Relaxed structures from a DFT study of a Si vacancy near the interface of SiO2 on Si(001) (model 3)

They can include metastable forms and reference structures, such as a clean host or a free molecule. Learned potentials proposed many of the starting structures, and made any amorphous part.

A periodic cell (H6O69Si132, charge -2), relaxed in r2SCAN:
207
Lattice="10.8886 0 0 0 10.8886 0 0.5359 0.1607 30.0152" pbc="T T T"
O 2.916 8.187 0.131
O 8.34 2.73 0.306
Si 1.761 7.107 0.64
Si 1.423 1.235 0.728
Si 4.529 4.08 0.661
Si 4.062 9.259 0.656
Si 7.338 1.526 0.838
Si 9.473 3.751 0.97
Si 9.358 8.987 1.06
Si 7.777 7.226 1.232
Si 2.904 5.372 1.804
Si 5.701 8.149 1.997
Si 2.923 10.87 2
Si 5.764 2.758 2.113
Si 0.122 2.518 2.158
Si 8.361 10.809 2.189
Si 0.257 7.917 2.262
Si 8.717 5.425 2.485
Si 1.408 4.185 3.224
Si 4.186 1.471 3.343
Si 4.239 6.763 3.275
Si 1.515 9.548 3.375
Si 7.032 4.142 3.511
Si 6.821 9.605 3.484
Si 9.649 1.289 3.574
Si 10.691 5.814 4.007
Si 8.314 8.145 4.597
Si 2.757 2.848 4.667
Si 2.878 8.164 4.669
Si 5.471 0.111 4.769
Si 5.565 5.494 4.752
Si 0.147 10.827 4.829
Si 8.305 2.726 4.859
Si 1.305 6.825 5.821
Si 9.721 4.267 5.901
Si 1.459 1.428 6.069
Si 6.872 1.403 6.141
Si 4.148 4.147 6.059
Si 6.925 6.921 6.053
Si 9.538 9.511 6.075
Si 4.16 9.554 6.08
Si 2.697 5.516 7.312
Si 8.278 5.477 7.345
Si 2.793 0.041 7.42
Si 5.506 2.794 7.44
Si 10.955 2.828 7.36
Si 5.527 8.21 7.44
Si 10.962 8.166 7.353
Si 8.25 10.918 7.458
Si 1.447 4.12 8.749
Si 9.624 6.812 8.742
Si 4.099 6.854 8.739
Si 1.402 9.552 8.741
Si 4.156 1.406 8.77
Si 9.602 1.445 8.768
Si 6.905 4.156 8.757
Si 6.874 9.57 8.811
Si 5.501 0.071 10.14
Si 2.812 2.768 10.129
Si 5.51 5.496 10.1
Si 10.973 5.455 10.116
Si 2.766 8.223 10.131
Si 8.252 8.168 10.097
Si 10.953 10.926 10.114
Si 8.23 2.783 10.153
Si 1.458 1.383 11.474
Si 6.833 1.433 11.519
Si 4.194 4.122 11.497
Si 9.62 4.124 11.513
Si 1.441 6.805 11.484
Si 6.892 6.837 11.485
Si 9.578 9.533 11.456
Si 4.129 9.611 11.489
Si 11 2.733 12.828
Si 10.907 8.122 12.804
Si 5.522 8.246 12.783
Si 8.167 10.871 12.786
Si 2.855 5.482 12.857
Si 8.256 5.48 12.885
Si 2.791 10.953 12.914
Si 5.507 2.801 12.957
Si 9.552 1.334 14.055
Si 1.381 9.462 14.109
Si 1.511 4.078 14.193
Si 4.23 6.915 14.182
Si 6.831 9.546 14.228
Si 6.917 4.179 14.319
Si 9.602 6.818 14.298
Si 4.146 1.43 14.357
Si 10.83 10.766 15.376
Si 8.321 2.694 15.516
Si 2.768 8.201 15.507
Si 11.046 5.411 15.556
Si 5.71 5.772 15.633
Si 8.202 8.208 15.624
Si 2.99 2.996 15.731
Si 5.526 10.917 15.66
O 1.009 0.873 16.13
Si 10.058 3.667 16.759
Si 4.162 4.645 16.846
Si 7.211 1.165 16.908
Si 1.737 6.578 16.857
Si 3.966 9.635 16.899
Si 9.342 9.768 16.888
Si 0.769 2.032 17.232
O 2.283 2.632 17.233
Si 6.864 7.13 17.245
O 2.959 5.627 17.413
O 8.296 10.926 17.433
H 3.065 10.562 17.642
O 4.946 4.019 18.138
H 9.671 4.047 18.131
O 6.681 1.995 18.22
O 1.014 7.218 18.176
O 9.928 9.005 18.23
Si 5.346 8.523 18.39
O 11.156 1.273 18.576
Si 6.242 3.407 18.872
O 7.495 4.447 18.897
O 9.504 6.438 18.945
Si 10.56 7.68 18.928
Si 7.928 6.013 19.125
O 5.985 9.786 19.26
O 4.755 7.499 19.553
Si 10.882 1.226 20.158
O 5.781 3.129 20.385
O 11 8.103 20.43
O 9.294 1.154 20.528
O 4.658 0.76 20.749
O 7.689 6.266 20.734
Si 5.644 10.371 20.736
O 0.664 10.744 20.727
O 0.631 2.563 20.772
O 3.223 2.89 21.091
Si 4.56 7.639 21.16
Si 4.704 2.301 21.251
O 1.594 4.922 21.437
Si 10.908 9.405 21.382
O 7.018 10.866 21.407
O 3.04 7.219 21.517
Si 1.759 3.306 21.644
O 4.905 9.177 21.561
Si 8.578 0.224 21.659
O 9.331 9.679 21.658
O 5.519 6.665 22.017
Si 7.007 6.064 22.198
Si 2.327 6.034 22.357
O 6.949 4.509 22.675
O 5.238 2.439 22.774
O 0.785 9.133 22.767
O 8.757 0.928 23.092
O 1.494 2.826 23.161
O 3.45 5.21 23.178
O 1.31 6.66 23.432
O 7.758 6.896 23.369
Si 6.192 3.431 23.637
H 1.915 3.265 23.908
Si 0.674 8.048 23.96
O 10.028 7.764 24.291
O 7.215 2.51 24.482
Si 8.124 1.168 24.558
O 5.284 4.248 24.695
Si 3.901 5.074 24.72
Si 8.614 7.155 24.726
O 7.24 10.744 24.964
O 1.439 8.598 25.245
O 2.692 4.231 25.411
O 4.113 6.535 25.357
O 8.81 5.74 25.505
O 9.364 1.42 25.558
O 7.943 8.274 25.693
O 5.45 8.822 25.795
Si 6.922 9.505 25.98
H 2.825 10.566 26.003
O 0.814 2.597 26.331
Si 4.574 7.623 26.478
Si 2.136 9.367 26.492
Si 2.086 3.512 26.747
Si 10.181 2.151 26.753
O 9.394 3.552 27.049
Si 9.069 5.151 27.009
O 3.245 8.319 27.086
O 3.266 2.585 27.332
O 5.439 4.125 27.423
O 0.991 9.797 27.543
O 7.033 10.13 27.47
O 10.331 5.984 27.616
O 5.454 6.803 27.566
O 5.511 1.409 27.722
O 1.707 4.662 27.799
O 7.709 5.42 27.828
O 10.293 1.036 27.933
Si 4.717 2.787 28.023
Si 6.128 5.43 28.132
Si 6.257 0.203 28.535
Si 0.628 5.534 28.651
Si 11.059 10.654 28.66
O 1.432 6.763 29.313
O 5.184 10.177 29.321
O 7.308 0.916 29.515
O 10.085 9.637 29.46
O 4.577 3.072 29.601
O 1.198 0.353 29.732
O 10.81 4.579 29.718
O 5.886 5.328 29.724
H 2.493 2.449 29.869
H 8.203 6.859 29.855

A periodic cell (H6O69Si132), relaxed in r2SCAN:
207
Lattice="10.8886 0 0 0 10.8886 0 0.5359 0.1607 30.0152" pbc="T T T"
O 8.406 2.621 0.3
Si 9.031 9.025 0.521
Si 1.245 1.239 0.662
Si 4.35 4.13 0.72
Si 7.368 7.305 0.681
Si 7.268 1.542 0.757
Si 9.473 3.725 0.871
Si 4.325 9.63 0.884
Si 10.793 7.673 1.234
Si 2.736 5.428 1.793
O 1.183 8.541 1.799
Si 8.265 5.439 1.925
Si 2.865 0.13 1.994
Si 5.704 2.742 2.038
Si 5.597 8.054 2.019
Si 8.312 10.725 2.002
Si 0.117 2.589 2.19
Si 9.775 6.673 3.194
Si 1.659 9.387 3.166
Si 1.62 4.011 3.314
Si 4.197 6.587 3.257
Si 9.677 1.15 3.424
Si 4.325 1.383 3.366
Si 7.015 4.073 3.394
Si 6.909 9.485 3.401
Si 0.207 5.344 4.641
Si 2.93 8.037 4.621
Si 8.38 8.051 4.6
Si 0.206 10.651 4.635
Si 8.358 2.631 4.707
Si 2.896 2.654 4.729
Si 5.61 5.385 4.718
Si 5.586 10.841 4.751
Si 1.54 1.201 6.006
Si 9.742 3.991 6.035
Si 1.538 6.724 6.017
Si 7.015 6.733 6.035
Si 4.228 9.427 6.043
Si 9.695 9.398 6.036
Si 6.972 1.316 6.083
Si 4.265 4.018 6.082
Si 0.193 2.598 7.384
Si 5.617 2.665 7.443
Si 8.362 5.347 7.391
Si 2.892 5.382 7.418
Si 0.174 8.061 7.401
Si 5.632 8.097 7.395
Si 2.88 10.781 7.415
Si 8.35 10.807 7.398
Si 4.237 1.289 8.755
Si 9.7 1.281 8.784
Si 1.544 3.979 8.757
Si 6.996 4.02 8.788
Si 4.265 6.746 8.785
Si 9.713 6.701 8.764
Si 1.513 9.434 8.779
Si 6.966 9.471 8.771
Si 2.913 2.65 10.142
Si 0.183 5.335 10.122
Si 5.637 5.384 10.145
Si 8.332 8.075 10.092
Si 11.06 10.804 10.148
Si 5.592 10.852 10.124
Si 8.339 2.654 10.162
Si 2.887 8.105 10.152
Si 1.552 1.288 11.497
Si 6.916 1.329 11.519
Si 4.282 4.022 11.511
Si 9.714 4.019 11.524
Si 1.54 6.695 11.492
Si 6.995 6.751 11.512
Si 9.662 9.428 11.466
Si 4.229 9.519 11.502
Si 11.096 2.648 12.847
Si 10.999 8.025 12.808
Si 5.613 8.16 12.806
Si 8.252 10.777 12.789
Si 2.949 5.388 12.874
Si 8.357 5.393 12.901
Si 2.889 10.863 12.93
Si 5.603 2.715 12.963
Si 9.626 1.257 14.053
Si 1.461 9.381 14.117
Si 1.595 4.006 14.215
Si 4.308 6.837 14.201
Si 6.918 9.473 14.247
Si 6.996 4.112 14.333
Si 9.691 6.743 14.316
Si 4.236 1.361 14.363
Si 10.91 10.702 15.378
Si 8.406 2.627 15.517
Si 2.842 8.126 15.522
Si 11.136 5.352 15.578
Si 8.285 8.142 15.642
Si 3.083 2.932 15.744
Si 5.795 5.718 15.658
Si 5.616 10.863 15.669
O 1.081 0.834 16.107
Si 10.133 3.613 16.763
Si 7.294 1.119 16.932
Si 4.245 4.588 16.87
Si 1.811 6.522 16.906
Si 4.028 9.601 16.88
Si 9.425 9.715 16.897
Si 0.848 1.98 17.229
O 2.368 2.565 17.233
Si 6.927 7.106 17.275
O 3.036 5.564 17.432
O 8.374 10.869 17.435
H 3.11 10.542 17.582
H 9.717 3.998 18.125
O 6.787 1.969 18.235
O 5.036 3.966 18.152
O 1.087 7.158 18.224
O 10.017 8.959 18.229
Si 5.392 8.532 18.402
O 0.336 1.228 18.565
Si 6.334 3.375 18.903
O 7.573 4.432 18.936
O 9.568 6.414 18.99
Si 10.632 7.649 18.971
Si 7.99 6.001 19.164
O 5.998 9.817 19.258
O 4.768 7.521 19.55
Si 10.936 1.237 20.149
O 5.863 3.103 20.411
O 9.342 1.177 20.495
O 11.037 8.122 20.466
O 0.685 2.587 20.734
Si 5.667 10.404 20.742
O 0.713 10.766 20.742
O 4.674 0.788 20.787
O 7.71 6.305 20.754
O 3.268 2.962 21.054
Si 4.557 7.676 21.156
Si 4.73 2.337 21.266
O 1.597 4.962 21.435
Si 10.942 9.441 21.403
O 7.053 10.897 21.39
O 3.031 7.271 21.508
Si 8.61 0.281 21.644
Si 1.797 3.346 21.617
O 4.929 9.206 21.559
O 9.371 9.739 21.69
O 5.506 6.691 22.005
Si 6.998 6.12 22.207
Si 2.319 6.086 22.349
O 6.943 4.572 22.692
O 5.212 2.517 22.805
O 0.812 9.183 22.798
O 8.766 1.053 23.05
O 1.545 2.845 23.134
O 3.447 5.27 23.177
O 1.31 6.706 23.441
O 7.702 6.972 23.397
Si 6.163 3.52 23.656
H 1.917 3.318 23.883
Si 0.653 8.082 23.965
O 9.998 7.801 24.253
Si 8.142 1.296 24.515
O 7.198 2.61 24.498
O 5.268 4.354 24.723
Si 3.908 5.223 24.717
Si 8.577 7.256 24.73
O 7.27 10.857 24.912
O 4.139 6.712 25.288
O 1.342 8.617 25.308
O 9.381 1.587 25.521
O 2.685 4.507 25.5
O 8.757 5.88 25.578
O 7.942 8.409 25.69
O 5.443 8.936 25.78
H 2.758 10.66 25.806
Si 6.906 9.634 25.917
O 0.647 3.111 26.329
Si 2.105 9.501 26.423
Si 4.536 7.76 26.455
Si 10.112 2.412 26.71
Si 1.95 3.936 26.821
O 9.162 3.67 27.098
Si 8.881 5.269 27.077
O 3.231 8.505 27.075
O 6.932 10.318 27.393
O 2.968 2.858 27.473
O 5.211 4.209 27.484
O 1.058 10.027 27.542
O 5.281 6.904 27.621
O 5.188 1.477 27.752
O 1.629 5.192 27.825
O 7.478 5.486 27.819
O 10.391 1.31 27.872
O 10.045 6.092 27.873
Si 4.46 2.898 28.087
Si 5.917 5.51 28.17
Si 6.168 0.376 28.443
Si 10.951 10.826 28.538
Si 11.312 5.692 28.82
O 9.748 9.832 29.005
O 7.236 1.149 29.346
H 7.479 7.242 29.304
O 5.307 10.271 29.428
H 2.333 2.23 29.614
O 10.9 4.346 29.602
O 4.379 3.111 29.685
O 5.723 5.364 29.774
O 0.837 0.28 29.924
O 0.764 6.88 29.895

A periodic cell (H6O69Si132, charge -2), relaxed in r2SCAN:
207
Lattice="10.8886 0 0 0 10.8886 0 0.5359 0.1607 30.0152" pbc="T T T"
Si 10.124 8.092 0.086
O 8.313 2.707 0.258
O 2.67 8.436 0.484
Si 4.293 4.327 0.747
Si 7.817 7.317 0.706
Si 3.997 9.399 0.702
Si 1.388 1.298 0.77
Si 7.279 1.541 0.817
Si 9.456 3.765 0.797
Si 1.299 7.961 1.461
Si 5.821 8.257 1.849
Si 8.538 10.803 1.948
Si 8.51 5.514 2.047
Si 2.672 5.708 1.954
Si 2.983 0.131 2.065
Si 5.709 2.885 2.059
Si 0.113 2.658 2.156
Si 4.383 6.837 3.231
Si 10.01 6.921 3.24
Si 1.627 9.502 3.276
Si 7.051 9.626 3.328
Si 4.349 1.487 3.381
Si 1.544 4.14 3.352
Si 7.095 4.188 3.411
Si 9.657 1.296 3.46
Si 8.436 8.149 4.592
Si 5.681 0.052 4.716
Si 2.925 2.784 4.713
Si 0.203 5.484 4.737
Si 5.666 5.504 4.71
Si 3.031 8.206 4.653
Si 0.215 10.817 4.686
Si 8.403 2.764 4.777
Si 1.567 1.346 6.032
Si 1.638 6.831 6.031
Si 7.054 6.869 6.041
Si 7.021 1.406 6.1
Si 4.301 4.136 6.071
Si 9.771 4.113 6.117
Si 9.726 9.497 6.051
Si 4.316 9.571 6.071
Si 0.223 2.704 7.436
Si 5.649 2.763 7.436
Si 2.952 5.484 7.446
Si 8.378 5.474 7.425
Si 0.234 8.165 7.396
Si 5.672 8.203 7.425
Si 2.925 10.906 7.421
Si 8.391 10.898 7.425
Si 4.278 1.395 8.771
Si 9.738 1.363 8.817
Si 1.59 4.081 8.782
Si 7.023 4.113 8.799
Si 4.312 6.845 8.813
Si 9.76 6.811 8.775
Si 1.558 9.537 8.783
Si 7.011 9.562 8.8
Si 0.213 5.426 10.134
Si 8.375 8.163 10.116
Si 5.624 10.94 10.138
Si 2.947 2.739 10.164
Si 8.364 2.737 10.175
Si 5.669 5.465 10.168
Si 2.915 8.195 10.166
Si 0.207 10.877 10.171
Si 1.588 1.361 11.51
Si 6.95 1.403 11.537
Si 4.315 4.1 11.534
Si 9.746 4.094 11.532
Si 1.567 6.775 11.506
Si 7.037 6.821 11.525
Si 9.699 9.501 11.496
Si 4.262 9.598 11.511
Si 11.018 8.079 12.833
Si 5.64 8.222 12.807
Si 8.284 10.846 12.811
Si 0.23 2.708 12.855
Si 2.965 5.451 12.889
Si 8.386 5.451 12.916
Si 2.914 10.926 12.942
Si 5.629 2.777 12.98
Si 9.662 1.316 14.08
Si 1.482 9.438 14.124
Si 1.615 4.053 14.228
Si 4.33 6.897 14.202
Si 6.946 9.521 14.25
Si 7.032 4.157 14.346
Si 9.715 6.782 14.343
Si 4.262 1.414 14.373
Si 10.929 10.737 15.398
Si 8.433 2.671 15.549
Si 2.851 8.17 15.522
Si 11.148 5.37 15.606
Si 5.804 5.749 15.647
Si 8.291 8.173 15.658
Si 5.639 10.902 15.665
Si 3.091 2.964 15.756
O 1.104 0.835 16.167
Si 10.168 3.62 16.816
Si 7.313 1.139 16.931
Si 4.254 4.622 16.858
Si 1.827 6.554 16.901
Si 4.043 9.643 16.863
Si 9.437 9.734 16.91
Si 0.884 1.98 17.288
O 2.395 2.588 17.258
Si 6.92 7.116 17.271
O 3.056 5.604 17.434
O 8.395 10.897 17.454
H 3.148 10.576 17.606
O 5.04 3.994 18.143
O 6.776 1.97 18.236
H 9.76 4.009 18.181
O 1.097 7.176 18.225
O 10.029 8.976 18.249
Si 5.362 8.521 18.372
O 0.428 1.206 18.639
Si 6.322 3.377 18.892
O 7.571 4.423 18.932
O 9.562 6.412 18.953
Si 10.631 7.643 18.961
Si 7.984 5.998 19.14
O 5.987 9.776 19.258
O 4.657 7.529 19.492
Si 10.935 1.17 20.204
O 5.829 3.084 20.389
O 9.322 1.104 20.455
O 11.03 8.059 20.475
O 7.715 6.292 20.732
Si 5.62 10.362 20.728
O 4.631 0.75 20.756
O 0.649 2.512 20.845
O 0.664 10.69 20.84
O 3.246 2.917 21.072
Si 4.488 7.633 21.105
Si 4.716 2.296 21.251
Si 10.855 9.346 21.438
O 6.994 10.886 21.375
O 1.566 4.896 21.503
O 2.98 7.214 21.513
O 4.88 9.155 21.537
Si 8.565 0.203 21.588
O 9.263 9.63 21.584
Si 1.788 3.282 21.686
O 5.447 6.6 21.875
Si 6.948 6.095 22.157
Si 2.321 6.022 22.395
O 6.935 4.551 22.667
O 5.247 2.449 22.773
O 0.586 9.048 22.888
O 8.782 0.927 23.003
O 1.595 2.768 23.2
O 3.478 5.201 23.174
O 7.566 7.032 23.324
O 1.352 6.644 23.515
Si 6.207 3.448 23.627
H 1.984 3.236 23.949
Si 0.526 7.923 24.053
O 9.923 7.416 24.317
O 7.276 2.531 24.418
Si 8.159 1.168 24.472
O 5.292 4.226 24.711
Si 3.917 5.073 24.725
Si 8.401 7.12 24.719
O 7.237 10.771 24.868
O 4.131 6.553 25.315
O 2.688 4.264 25.417
O 8.257 5.654 25.419
O 1.13 8.531 25.403
H 2.871 10.358 25.364
O 9.431 1.345 25.452
O 7.92 8.345 25.685
O 5.43 8.86 25.672
Si 6.87 9.581 25.922
O 0.606 2.914 26.345
Si 2.159 9.448 26.27
Si 4.552 7.691 26.397
Si 10.066 2.189 26.689
Si 1.928 3.754 26.771
O 8.985 3.392 26.901
Si 8.669 4.984 26.854
O 3.222 8.414 26.956
O 9.998 5.78 27.27
O 1.37 10.328 27.353
O 6.841 10.304 27.375
O 2.959 2.761 27.515
O 5.087 4.278 27.477
O 5.405 6.934 27.543
O 1.587 5.07 27.654
O 5.242 1.551 27.833
O 10.298 1.114 27.884
O 7.457 5.266 27.866
Si 4.444 2.929 28.146
Si 5.901 5.518 28.168
Si 11.13 5.605 28.417
Si 6.069 0.306 28.519
Si 11.215 10.79 28.516
O 10.399 9.477 28.989
O 11.278 7.02 29.129
H 7.907 7.125 29.344
O 5.037 10.196 29.269
O 10.722 4.421 29.424
O 7.143 0.971 29.507
O 4.388 3.27 29.718
O 1.106 0.42 29.811
O 5.656 5.527 29.762
H 2.457 2.448 29.859

A periodic cell (H6O69Si132, charge -4), relaxed in r2SCAN:
207
Lattice="10.8886 0 0 0 10.8886 0 0.5359 0.1607 30.0152" pbc="T T T"
O 2.572 8.385 0.17
O 8.351 2.671 0.284
Si 4.316 4.239 0.729
Si 9.559 8.819 0.738
Si 3.843 9.344 0.651
Si 1.331 1.26 0.8
Si 7.314 1.495 0.822
Si 7.572 7.343 0.793
Si 1.163 7.666 0.818
Si 9.444 3.771 0.893
Si 2.646 5.602 1.909
Si 5.596 8.185 1.886
Si 5.676 2.773 2.083
Si 8.393 5.518 2.064
Si 8.489 10.69 2.056
Si 2.807 10.86 2.099
Si 0.07 2.611 2.215
Si 1.402 9.244 3.18
Si 4.234 1.374 3.349
Si 4.247 6.759 3.279
Si 9.871 6.949 3.255
Si 1.495 4.107 3.373
Si 7.022 4.13 3.42
Si 6.902 9.523 3.367
Si 9.675 1.201 3.529
Si 2.86 2.715 4.719
Si 5.579 5.434 4.729
Si 0.122 5.477 4.715
Si 2.887 8.149 4.653
Si 8.31 8.083 4.659
Si 0.209 10.681 4.712
Si 5.583 10.902 4.738
Si 8.332 2.687 4.774
Si 1.503 1.276 6.049
Si 6.944 1.353 6.12
Si 4.224 4.068 6.093
Si 9.715 4.059 6.095
Si 1.549 6.778 6.065
Si 6.949 6.796 6.092
Si 9.641 9.446 6.079
Si 4.222 9.495 6.066
Si 0.159 2.657 7.435
Si 8.317 5.405 7.432
Si 0.147 8.111 7.423
Si 2.868 10.852 7.435
Si 8.318 10.852 7.449
Si 5.585 2.717 7.457
Si 2.876 5.427 7.462
Si 5.582 8.156 7.452
Si 4.218 1.344 8.788
Si 9.668 1.329 8.83
Si 1.519 4.028 8.801
Si 6.964 4.063 8.82
Si 4.231 6.795 8.837
Si 9.69 6.752 8.799
Si 1.488 9.489 8.793
Si 6.937 9.517 8.825
Si 11.043 5.38 10.143
Si 8.313 8.119 10.116
Si 5.562 10.907 10.149
Si 2.89 2.696 10.161
Si 8.305 2.697 10.184
Si 5.614 5.428 10.166
Si 2.844 8.158 10.17
Si 11.031 10.839 10.163
Si 1.53 1.321 11.499
Si 4.262 4.06 11.524
Si 9.689 4.056 11.538
Si 1.513 6.734 11.514
Si 6.979 6.788 11.532
Si 9.641 9.463 11.492
Si 4.189 9.571 11.509
Si 6.885 1.377 11.55
Si 11.072 2.678 12.817
Si 10.97 8.058 12.801
Si 5.583 8.204 12.772
Si 8.232 10.812 12.774
Si 2.929 5.42 12.855
Si 8.335 5.424 12.889
Si 2.858 10.897 12.917
Si 5.567 2.756 12.96
Si 9.62 1.277 14.034
Si 1.434 9.411 14.101
Si 1.589 4.017 14.182
Si 4.281 6.883 14.172
Si 6.882 9.508 14.219
Si 4.194 1.402 14.348
Si 6.983 4.134 14.319
Si 9.669 6.764 14.303
Si 10.873 10.71 15.333
Si 8.392 2.643 15.463
Si 11.122 5.365 15.521
Si 2.817 8.158 15.473
Si 5.77 5.745 15.593
Si 8.248 8.16 15.588
Si 5.586 10.895 15.622
Si 3.053 2.96 15.707
O 1.042 0.813 16.125
Si 10.106 3.637 16.712
Si 4.222 4.623 16.808
Si 1.794 6.539 16.833
Si 4.013 9.615 16.838
Si 9.382 9.727 16.836
Si 7.275 1.137 16.866
Si 0.813 2.004 17.188
O 2.334 2.585 17.208
Si 6.904 7.106 17.22
O 3.02 5.596 17.403
O 8.342 10.884 17.412
H 3.12 10.533 17.603
O 5.013 4.006 18.113
H 9.703 4.017 18.083
O 6.764 1.985 18.191
O 1.063 7.17 18.168
O 9.978 8.978 18.196
Si 5.376 8.516 18.338
O 11.211 1.283 18.569
Si 6.306 3.39 18.838
O 7.549 4.439 18.94
Si 10.607 7.658 18.896
O 9.547 6.422 18.964
Si 7.962 6.019 19.106
O 5.99 9.787 19.239
O 4.746 7.517 19.518
Si 10.901 1.238 20.133
O 5.822 3.098 20.352
O 11.034 8.11 20.406
O 9.307 1.166 20.493
O 4.647 0.768 20.747
O 7.705 6.321 20.722
Si 5.64 10.381 20.699
O 0.67 10.758 20.729
O 0.633 2.569 20.788
O 3.236 2.931 21.032
Si 4.546 7.661 21.114
Si 4.712 2.321 21.208
Si 10.905 9.41 21.348
O 1.583 4.938 21.448
O 7.013 10.886 21.376
O 3.026 7.245 21.491
O 4.899 9.194 21.536
Si 8.577 0.236 21.611
Si 1.779 3.321 21.624
O 9.323 9.686 21.611
O 5.498 6.684 21.977
Si 6.997 6.116 22.165
Si 2.323 6.065 22.343
O 6.947 4.558 22.638
O 5.211 2.499 22.745
O 0.746 9.146 22.76
O 8.757 0.94 23.049
O 1.57 2.824 23.147
O 3.46 5.247 23.154
O 1.323 6.695 23.438
O 7.69 6.954 23.376
Si 6.181 3.487 23.593
H 1.977 3.283 23.89
Si 0.635 8.064 23.952
O 9.992 7.734 24.26
O 7.216 2.566 24.417
Si 8.122 1.226 24.503
O 5.297 4.307 24.674
Si 3.911 5.131 24.697
Si 8.551 7.22 24.729
O 7.218 10.826 24.936
O 4.102 6.601 25.317
O 1.335 8.64 25.265
O 2.704 4.3 25.394
O 9.361 1.506 25.497
O 8.689 5.829 25.556
O 7.936 8.391 25.676
O 5.431 8.87 25.712
H 2.849 10.589 25.767
Si 6.873 9.594 25.95
O 0.719 2.829 26.278
Si 4.546 7.699 26.432
Si 2.138 9.474 26.405
Si 10.126 2.282 26.703
Si 2.003 3.703 26.742
O 9.259 3.62 27.019
O 3.227 8.423 27.02
Si 8.933 5.214 27.052
O 3.086 2.714 27.409
O 6.875 10.239 27.429
O 5.252 4.224 27.456
O 5.395 6.896 27.55
O 1.108 10.061 27.485
O 1.644 4.948 27.694
O 10.155 6.045 27.719
O 5.338 1.512 27.806
O 10.294 1.182 27.872
O 7.557 5.4 27.859
Si 4.544 2.894 28.096
Si 5.983 5.506 28.17
Si 6.103 0.264 28.548
Si 11.03 10.784 28.588
Si 0.534 5.641 28.69
O 10.002 9.69 29.175
O 5.03 10.209 29.296
H 7.792 7.26 29.375
O 7.204 0.923 29.507
O 1.186 6.881 29.46
O 10.872 4.448 29.619
O 4.4 3.219 29.66
O 1.007 0.419 29.825
O 5.706 5.446 29.756
H 2.464 2.374 29.88
